Relaxed point defects in ZnZr8N4 (I4/m)

Each is one defect in a periodic cell, named by the atoms that it adds and removes. Nearby atoms may have rearranged, and its site needn't be the most stable one. Unless it was free, the lattice is the bulk crystal's, which may come from another functional.

One interstitial Si atom (N20SiZn5Zr40), relaxed in r2SCAN with the lattice free:
66
Lattice="0.103 -11.3536 0.0009 5.6801 5.6233 8.2325 -0.2062 22.7057 16.4642" pbc="T T T"
N 1.807 -3.626 3.267
Zr 0.428 3.846 3.277
Zr 1.835 -5.228 4.936
Zr 1.838 -2.162 4.908
Zr 2.11 1.634 4.934
N 2.029 3.895 4.944
N 1.862 -3.666 6.582
Zr 4.135 -3.698 6.582
Zn 0.034 -0.969 6.584
Zr 3.952 -0.497 6.582
Si 0.015 1.268 6.577
N 3.608 1.748 6.581
Zr 0.411 3.841 6.582
Zr 3.579 4.048 6.581
N 4.038 -2.124 8.231
Zr 2.109 1.633 8.227
Zr 5.216 1.848 8.231
N 2.029 3.895 8.219
Zr 1.733 6.125 8.227
Zn 5.671 5.639 8.256
Zr 1.735 9.19 8.256
Zr 3.935 -0.464 9.874
N 3.632 1.764 9.9
Zr 0.428 3.846 9.886
Zr 3.572 4.042 9.872
N 1.704 7.727 9.896
Zr 3.993 7.702 9.902
Zn 5.663 5.61 11.443
Zr 5.239 1.86 11.519
N 2.025 3.92 11.499
Zr 1.724 6.156 11.531
Zr 1.579 9.328 11.508
N 3.863 9.308 11.51
Zr 1.98 12.989 11.507
Zr 3.515 4.019 13.142
N 1.621 7.802 13.172
Zr 3.843 7.831 13.158
Zr 3.823 10.928 13.167
N 3.521 13.144 13.169
Zr 0.33 15.19 13.16
Zr 1.521 9.364 14.814
N 3.77 9.405 14.814
Zr 1.971 12.998 14.814
Zr 5.154 13.237 14.813
N 1.94 15.284 14.814
Zr 1.595 17.523 14.813
Zr 3.845 7.829 16.469
Zr 3.823 10.928 16.46
N 3.521 13.144 16.458
Zr 0.33 15.191 16.466
Zr 3.412 15.372 16.487
N 1.519 19.156 16.456
Zr 1.98 12.988 18.119
Zr 5.137 13.213 18.109
N 1.921 15.273 18.129
Zr 1.62 17.509 18.096
Zr 1.476 20.681 18.119
N 3.76 20.661 18.116
Zn 5.562 16.959 18.186
N 3.53 13.116 19.727
Zr 3.89 19.054 19.724
Zr 3.469 15.395 19.757
Zr 3.73 22.242 19.753
Zr 5.112 13.2 21.397
Zn 5.568 16.991 21.372
N 3.832 20.581 21.396
